Relaxed surfaces of YNi4Pt (Cmmm)

Miller indices refer to the conventional cell with roughly a = 4.8 Å, b = 8.9 Å, c = 4.0 Å. A slab's termination, or an adsorbate's site, needn't be the most stable one. Unless it was free, the lattice is the bulk crystal's, which may come from another functional.

A (010) slab (12 Ni, 3 Pt and 3 Y atoms, net moment 6.2 μB), relaxed in r2SCAN with the first 6 atoms held:
18
Lattice="3.9738 0 0 0 4.7781 0 0 0 27.0823" pbc="T T F"
Ni 0 2.389 12.122
Ni 1.987 1.195 12.724
Ni 1.987 3.584 12.724
Ni 0 0 13.325
Pt 1.987 0 14.96
Y 0 2.389 14.96
Ni 0 0 7.843
Ni 1.987 1.158 8.296
Ni 1.987 3.62 8.296
Ni 0 2.389 8.654
Y 0 0 10.52
Pt 1.987 2.389 10.473
Ni 0 0 16.588
Ni 1.987 1.196 17.194
Ni 1.987 3.582 17.194
Ni 0 2.389 17.824
Y 0 0 19.309
Pt 1.987 2.389 19.42

A (110) slab (12 Ni, 3 Pt and 3 Y atoms, net moment 6.2 μB), relaxed in r2SCAN with the first 6 atoms held:
18
Lattice="3.9738 0 0 0 5.0705 0 0 0 26.6067" pbc="T T F"
Ni 0 4.819 11.865
Ni 1.987 0.842 12.635
Pt 1.987 3.377 12.635
Ni 0 1.935 13.405
Ni 1.987 1.967 14.742
Y 0 4.503 14.742
Ni 0 2.532 7.865
Ni 1.987 3.666 8.448
Pt 1.987 1.188 8.52
Ni 0 4.78 8.991
Y 0 2.261 10.549
Ni 1.987 4.776 10.51
Ni 0 2.003 16.051
Pt 1.987 0.567 16.889
Ni 1.987 3.099 16.853
Ni 0 4.214 17.666
Y 0 1.748 18.76
Ni 1.987 4.117 18.956

A (131) slab (40 Ni, 10 Pt and 10 Y atoms, net moment 21.2 μB), relaxed in r2SCAN:
60
Lattice="6.4422 0 0 -1.3585 12.3548 0 0 0 25.9695" pbc="T T F"
Ni 6.368 0.304 7.861
Ni 5.928 2.489 8.63
Ni 5.22 8.537 8.65
Ni 4.13 10.763 8.728
Ni 4.238 0.513 8.766
Pt 1.842 1.457 8.778
Ni 4.835 4.699 8.781
Ni 3.564 6.667 8.837
Pt 1.075 7.567 8.817
Y 0.801 10.792 8.847
Y 1.506 4.6 8.872
Ni 3.842 2.71 9.704
Ni 3.107 8.828 9.702
Ni 3.51 4.816 10.741
Ni 2.818 10.984 10.703
Ni 3.034 0.717 10.835
Y 6.208 0.698 10.83
Pt 5.881 3.778 10.85
Pt 5.166 9.896 10.821
Ni 2.337 6.879 10.872
Y 5.532 6.863 10.915
Ni 1.805 2.781 10.971
Ni 1.104 8.937 10.977
Ni 1.428 4.93 11.941
Ni 0.725 11.106 11.878
Ni 1.747 0.912 12.861
Ni 1.079 7.087 12.922
Ni 0.538 2.97 12.985
Y 3.759 2.97 12.985
Pt 3.424 6.066 13.007
Ni -0.142 9.147 12.985
Y 3.079 9.147 12.985
Ni 5.08 11.207 13.047
Pt 2.735 12.228 12.963
Ni 5.77 5.028 13.108
Ni 6.089 1.009 14.029
Ni 5.434 7.188 14.091
Ni 5.712 3.158 14.999
Ni 5.055 9.357 14.992
Pt 1.637 2.161 15.12
Y 1.31 5.241 15.14
Ni 4.483 5.222 15.134
Pt 0.993 8.398 15.148
Y 0.627 11.431 15.054
Ni 3.822 11.415 15.098
Ni 4.007 1.123 15.229
Ni 3.341 7.31 15.267
Ni 3.676 3.23 16.265
Ni 3.052 9.466 16.267
Y 6.012 1.339 17.098
Y 5.357 7.502 17.122
Ni 2.595 11.627 17.132
Ni 2.682 1.24 17.188
Pt 5.676 4.482 17.192
Ni 3.279 5.426 17.203
Ni 2.029 7.531 17.241
Pt 5.084 10.727 17.153
Ni 1.589 3.45 17.339
Ni 0.939 9.757 17.32
Ni 1.149 5.636 18.108

A (201) slab (40 Ni, 10 Pt and 10 Y atoms, net moment 21.4 μB), relaxed in r2SCAN:
60
Lattice="8.9449 0 0 0 9.2734 0 0 0 25.5376" pbc="T T F"
Pt 0 0.418 7.907
Ni 1.615 2.169 8.695
Ni 7.33 2.169 8.695
Ni 2.323 4.497 8.718
Ni 6.622 4.497 8.718
Ni 2.225 9.103 8.7
Ni 6.72 9.103 8.7
Y 4.472 2.231 8.836
Ni 2.963 6.741 8.752
Ni 5.982 6.741 8.752
Y 0 6.954 8.802
Pt 0 3.943 9.621
Pt 4.472 8.559 9.631
Y 0 0.962 10.74
Ni 2.841 0.96 10.714
Ni 6.104 0.96 10.714
Ni 2.212 3.271 10.716
Ni 6.733 3.271 10.716
Ni 1.647 5.6 10.689
Ni 7.298 5.6 10.689
Ni 2.265 7.9 10.712
Ni 6.68 7.9 10.712
Y 4.472 5.585 10.803
Pt 4.472 2.666 11.743
Pt 0 7.291 11.733
Ni 2.236 2.031 12.769
Ni 6.709 2.031 12.769
Y 0 4.344 12.758
Ni 2.812 4.348 12.782
Ni 6.133 4.348 12.782
Ni 2.236 6.668 12.769
Ni 6.709 6.668 12.769
Ni 1.66 8.988 12.755
Y 4.472 8.991 12.78
Ni 7.285 8.988 12.755
Pt 0 1.396 13.795
Pt 4.472 6.045 13.805
Y 0 7.75 14.734
Ni 2.26 0.791 14.822
Ni 6.685 0.791 14.822
Ni 1.632 3.102 14.823
Y 4.472 3.1 14.797
Ni 7.313 3.102 14.823
Ni 2.208 5.436 14.826
Ni 6.737 5.436 14.826
Ni 2.825 7.736 14.848
Ni 6.12 7.736 14.848
Pt 4.472 0.119 15.917
Pt 0 4.777 15.907
Y 0 1.831 16.702
Y 4.472 6.382 16.736
Ni 2.858 1.893 16.842
Ni 6.087 1.893 16.842
Ni 2.247 4.233 16.837
Ni 6.698 4.233 16.837
Ni 1.509 6.595 16.785
Ni 7.436 6.595 16.785
Ni 2.15 8.838 16.82
Ni 6.795 8.838 16.82
Pt 4.472 3.644 17.631

A (221) slab (48 Ni, 12 Pt and 12 Y atoms, net moment 25 μB), relaxed in r2SCAN:
72
Lattice="9.2734 0 0 -2.462 9.8377 0 0 0 26.4702" pbc="T T F"
Y 6.759 9.771 7.981
Ni 3.344 3.476 8.426
Ni 2.128 8.449 8.416
Ni 1.142 2.784 8.596
Ni 5.654 2.847 8.605
Ni 4.483 7.802 8.628
Ni -0.144 7.91 8.604
Pt 6.36 0.461 8.654
Pt 4.994 5.391 8.663
Ni 8.008 2.388 8.86
Ni 6.796 7.142 8.87
Y 3.477 0.896 9.571
Y 2.233 5.819 9.592
Ni 6.912 4.344 9.966
Ni 5.562 9.172 10.262
Ni -0.097 3.755 10.416
Pt -0.716 6.211 10.434
Ni -1.398 8.641 10.432
Pt 0.462 1.28 10.458
Ni 4.554 3.734 10.461
Ni 3.262 8.64 10.457
Ni 2.2 3.207 10.654
Ni 0.938 8.149 10.665
Y 6.826 1.736 11.349
Y 5.585 6.58 11.372
Ni 2.182 0.209 12.027
Ni 0.948 5.13 12.091
Ni 7.88 4.571 12.242
Pt 3.879 2.132 12.3
Ni 3.254 4.581 12.319
Pt 2.629 7.048 12.314
Ni 2.034 9.507 12.309
Ni 6.682 9.503 12.327
Ni 5.573 4.029 12.589
Ni 4.348 8.957 12.57
Y -0.305 7.473 13.216
Y 0.962 2.559 13.254
Ni 5.582 1.076 13.901
Ni 4.357 6.004 13.881
Ni 3.248 0.529 14.143
Ni 7.896 0.526 14.161
Pt 7.301 2.985 14.156
Ni 2.05 5.461 14.229
Ni 6.676 5.452 14.151
Pt 6.051 7.901 14.171
Ni -0.291 4.902 14.379
Ni -1.525 9.824 14.443
Y 4.345 3.453 15.098
Y 3.104 8.297 15.121
Ni -0.281 1.884 15.805
Ni -1.543 6.826 15.817
Ni 2.054 1.392 16.038
Ni 6.668 1.393 16.013
Pt 1.372 3.822 16.036
Ni 5.376 6.299 16.01
Pt 0.195 8.753 16.013
Ni 0.753 6.278 16.055
Ni 4.368 0.861 16.209
Ni 3.018 5.689 16.505
Y 7.697 4.213 16.878
Y 6.453 9.136 16.899
Ni 3.134 2.891 17.6
Ni 1.922 7.645 17.61
Ni 5.447 2.231 17.842
Pt 4.936 4.642 17.807
Pt 3.57 9.571 17.817
Ni 0.801 2.122 17.866
Ni -0.485 7.249 17.874
Ni 4.276 7.186 17.865
Ni 6.586 6.556 18.044
Ni 7.802 1.584 18.054
Y 3.17 0.261 18.489

A (111) slab (32 Ni, 8 Pt and 8 Y atoms, net moment 17.1 μB), relaxed in r2SCAN:
48
Lattice="6.2147 0 0 2.541 9.4523 0 0 0 26.8651" pbc="T T F"
Ni 2.968 3.852 7.751
Ni 5.015 4.744 8.28
Ni 3.154 9.431 8.316
Pt 1.953 1.992 9.085
Ni 7.267 4.364 9.07
Ni 5.395 9.042 9.099
Y 5.152 2.093 9.202
Y 3.289 6.715 9.224
Pt 6.323 6.744 9.186
Ni 7.632 8.796 9.857
Ni 3.23 4.017 10.012
Ni 1.078 0.115 10.559
Ni 5.454 4.833 10.565
Ni 3.277 0.938 11.027
Ni 7.642 5.623 11.086
Ni 5.43 0.584 11.958
Y 1.417 2.947 11.991
Pt 4.525 2.962 11.99
Ni 3.598 5.317 12.001
Pt 2.671 7.689 11.965
Y 5.813 7.705 11.966
Ni 1.392 0.255 12.925
Ni 5.784 5.019 12.924
Ni 3.592 1.082 13.415
Ni 1.766 5.831 13.451
Ni 5.788 1.894 13.941
Ni 3.965 6.658 13.94
Ni 1.76 1.595 14.864
Y 3.941 3.966 14.874
Pt 7.047 3.951 14.876
Ni 6.142 6.329 14.907
Pt 5.227 8.677 14.9
Y 8.3 8.661 14.899
Ni 3.93 1.29 15.779
Ni 2.08 5.975 15.838
Ni 6.118 2.08 16.3
Ni 4.279 6.798 16.306
Ni 2.127 2.896 16.853
Ni 6.481 7.569 17.008
Y 2.068 0.198 17.641
Pt 5.249 0.169 17.679
Y 6.42 4.82 17.663
Ni 4.305 2.549 17.795
Pt 3.404 4.921 17.78
Ni 2.504 7.323 17.766
Ni 4.745 6.934 18.549
Ni 6.558 2.169 18.586
Ni 2.389 3.061 19.114

A (130) slab (40 Ni, 10 Pt and 10 Y atoms, net moment 20.6 μB), relaxed in r2SCAN:
60
Lattice="7.9476 0 0 0 8.4482 0 0 0 27.9477" pbc="T T F"
Pt 1.987 2.233 7.84
Ni 1.987 6.162 7.779
Ni 3.986 7.028 8.816
Ni 7.935 7.028 8.816
Ni 1.987 8.281 8.897
Ni 3.989 1.124 9.013
Ni 7.933 1.124 9.013
Y 0.095 4.057 9.057
Y 3.879 4.057 9.057
Ni 5.961 8.294 9.093
Ni 5.961 1.893 10.12
Pt 5.961 6.035 10.075
Ni 1.987 1.8 10.236
Pt 1.987 6.093 10.195
Ni 3.979 2.536 11.326
Ni 7.943 2.536 11.326
Ni 5.961 3.89 11.387
Ni 1.987 3.883 11.467
Y 3.978 8.106 11.463
Y 7.943 8.106 11.463
Ni 3.975 5.217 11.578
Ni 7.946 5.217 11.578
Pt 1.987 1.686 12.742
Pt 5.961 1.702 12.697
Ni 1.987 5.925 12.722
Ni 5.961 5.92 12.666
Ni 3.975 6.605 13.845
Ni 7.946 6.605 13.845
Ni 5.961 7.939 13.946
Y 0 3.713 13.974
Y 3.974 3.713 13.974
Ni 1.987 7.934 14.002
Ni 0.002 0.82 14.103
Ni 3.972 0.82 14.103
Ni 5.961 1.5 15.226
Pt 5.961 5.74 15.205
Ni 1.987 1.505 15.282
Pt 1.987 5.723 15.251
Ni 0.002 2.208 16.37
Ni 3.972 2.208 16.37
Ni 5.961 3.543 16.48
Y 0.004 7.768 16.484
Y 3.969 7.768 16.484
Ni 1.987 3.536 16.56
Ni 0.005 4.889 16.622
Ni 3.969 4.889 16.622
Ni 5.961 5.625 17.712
Pt 5.961 1.332 17.753
Ni 1.987 5.533 17.828
Pt 1.987 1.391 17.873
Y 4.069 3.369 18.891
Y 7.853 3.369 18.891
Ni 0.015 6.301 18.934
Ni 3.959 6.301 18.934
Ni 1.987 7.58 18.855
Ni 0.012 0.398 19.131
Ni 3.962 0.398 19.131
Ni 5.961 7.593 19.051
Pt 5.961 5.193 20.108
Ni 5.961 1.264 20.169

A (041) slab (48 Ni, 12 Pt and 12 Y atoms, net moment 25.3 μB), relaxed in r2SCAN:
72
Lattice="9.4274 0 0 -2.4217 9.2443 0 0 0 26.993" pbc="T T F"
Y 6.898 9.222 7.97
Ni 4.707 1.223 8.25
Ni 3.532 5.87 8.283
Pt 7.107 1.713 8.668
Ni 2.425 1.895 8.681
Ni 1.915 4.144 8.689
Ni 1.278 6.561 8.698
Pt 5.855 6.624 8.66
Ni 0.626 8.783 8.692
Ni 0.157 2.57 9.043
Ni -1.01 7.091 9.061
Y 4.856 3.729 9.654
Y 3.609 8.363 9.663
Ni 0.058 4.954 9.947
Ni 1.361 0.353 10.13
Ni 7.875 3.297 10.54
Ni 7.265 5.609 10.543
Pt 3.816 1.02 10.58
Ni 8.542 1.021 10.602
Pt 2.569 5.593 10.591
Ni 6.726 7.92 10.608
Ni 5.021 6.255 11.03
Ni 6.26 1.638 11.068
Y 1.491 2.881 11.533
Y 0.294 7.463 11.548
Ni 6.22 4.094 12.094
Ni 5.008 8.727 12.078
Pt 0.452 0.119 12.531
Ni 5.152 0.112 12.533
Ni 4.567 2.432 12.549
Pt -0.754 4.741 12.464
Ni 3.963 4.74 12.538
Ni 3.335 7.052 12.522
Ni 2.897 0.766 12.965
Ni 1.701 5.378 12.993
Y 7.601 1.995 13.508
Y 6.375 6.606 13.485
Ni 2.848 3.223 14
Ni 1.652 7.835 14.028
Ni -0.018 6.169 14.444
Ni 1.214 1.548 14.471
Ni 0.586 3.861 14.455
Pt 5.303 3.86 14.529
Ni -0.603 8.489 14.46
Pt 4.097 8.482 14.462
Ni 7.757 4.507 14.899
Ni 6.546 9.118 14.915
Y 4.255 1.138 15.445
Y 3.059 5.72 15.46
Ni -1.711 6.963 15.925
Ni -0.472 2.346 15.963
Ni 7.25 0.681 16.385
Pt 1.98 3.008 16.402
Ni 6.712 2.991 16.45
Pt 0.733 7.581 16.413
Ni 5.434 7.58 16.391
Ni 6.101 5.304 16.453
Ni 3.188 8.248 16.863
Ni 4.491 3.647 17.046
Y 0.94 0.238 17.33
Y -0.307 4.872 17.339
Ni 5.559 1.51 17.932
Ni 4.392 6.031 17.95
Ni 3.271 2.04 18.296
Pt 8.121 1.977 18.333
Ni 2.634 4.457 18.304
Ni 2.124 6.706 18.312
Pt 6.87 6.888 18.325
Ni 1.501 9.062 18.301
Ni 1.017 2.73 18.71
Ni -0.158 7.378 18.743
Y 4.657 8.623 19.023

A (100) slab (20 Ni, 5 Pt and 5 Y atoms, net moment 10.6 μB), relaxed in r2SCAN with the first 12 atoms held:
30
Lattice="3.9738 0 0 0 8.9449 0 0 0 26.0508" pbc="T T F"
Ni 1.987 2.236 11.234
Ni 1.987 6.709 11.234
Y 0 0 12.428
Ni 0 2.837 12.428
Pt 1.987 4.472 12.428
Ni 0 6.107 12.428
Ni 1.987 2.236 13.623
Ni 1.987 6.709 13.623
Pt 1.987 0 14.817
Ni 0 1.635 14.817
Y 0 4.472 14.817
Ni 0 7.31 14.817
Ni 0 2.958 7.756
Pt 1.987 4.472 7.845
Ni 0 5.987 7.756
Y 0 0 7.906
Ni 1.987 2.184 8.763
Ni 1.987 6.761 8.763
Pt 1.987 0 10.041
Ni 0 1.658 10.043
Ni 0 7.287 10.043
Y 0 4.472 10.082
Ni 1.987 2.236 16.012
Ni 1.987 6.709 16.012
Y 0 0 17.13
Pt 1.987 4.472 17.206
Ni 0 2.873 17.256
Ni 0 6.072 17.256
Ni 1.987 2.147 18.318
Ni 1.987 6.797 18.318
